Relaxed surfaces of Hg2GeSiAs4 (I-4)

Miller indices refer to the conventional cell with roughly a = 6.0 Å, c = 11.4 Å. A slab's termination, or an adsorbate's site, needn't be the most stable one. Unless it was free, the lattice is the bulk crystal's, which may come from another functional.

A (110) slab with O added as an adsorbate (As16Ge4Hg8OSi4), relaxed in RPBE with the first 20 atoms held:
33
Lattice="8.6069 0 0 0 11.4913 0 0 0 22.7469" pbc="T T F"
As 7.048 2.549 5.832
As 1.804 7.029 6.31
Hg 8.285 0.421 6.638
Ge 8.145 6.699 7.024
As 8.485 4.132 7.229
As 4.042 10.222 7.679
As 4.608 4.638 7.867
Hg 6.034 8.562 7.91
Si 2.254 8.681 7.957
Si 6.437 3.054 8.103
As 0.144 9.892 8.195
Hg 2.38 3.24 8.322
As 6.57 1.474 9.948
As 2.266 7.219 9.948
Ge 0 0 10.123
Hg 4.303 0 10.123
Hg 0 5.746 10.123
Ge 4.303 5.746 10.123
As 2.037 1.474 10.299
As 6.341 7.219 10.299
Hg 1.636 8.898 11.858
As 4.243 4.098 12.012
Si 6.417 8.813 12.142
Hg 7.049 2.897 12.238
Si 2.088 2.96 12.268
As 8.214 10.449 12.418
As 0.357 4.563 12.558
As 4.234 9.706 12.915
Ge 4.311 0.65 13.622
O 5.858 1.367 13.637
Hg 4.625 6.113 13.592
As 2.102 1.449 14.082
As 5.75 8.317 14.4

A (110) slab with CO added as an adsorbate (As16CGe4Hg8OSi4), relaxed in RPBE with the first 20 atoms held:
34
Lattice="8.6069 0 0 0 11.4913 0 0 0 22.7469" pbc="T T F"
As 7.048 2.549 5.832
As 1.804 7.029 6.31
Hg 8.285 0.421 6.638
Ge 8.145 6.699 7.024
As 8.485 4.132 7.229
As 4.042 10.222 7.679
As 4.608 4.638 7.867
Hg 6.034 8.562 7.91
Si 2.254 8.681 7.957
Si 6.437 3.054 8.103
As 0.144 9.892 8.195
Hg 2.38 3.24 8.322
As 6.57 1.474 9.948
As 2.266 7.219 9.948
Ge 0 0 10.123
Hg 4.303 0 10.123
Hg 0 5.746 10.123
Ge 4.303 5.746 10.123
As 2.037 1.474 10.299
As 6.341 7.219 10.299
Hg 7.145 3.109 11.911
Hg 1.897 8.992 11.913
As 4.267 4.087 12.018
Si 6.427 8.843 12.113
Si 2.112 2.935 12.292
As 8.289 10.393 12.379
As 0.451 4.622 12.614
As 4.343 9.919 12.919
Hg 4.617 6.138 13.567
Ge 4.608 0.977 13.819
As 2.202 1.495 14.155
As 5.72 8.346 14.358
C 4.39 0.243 15.71
O 4.36 11.432 16.823
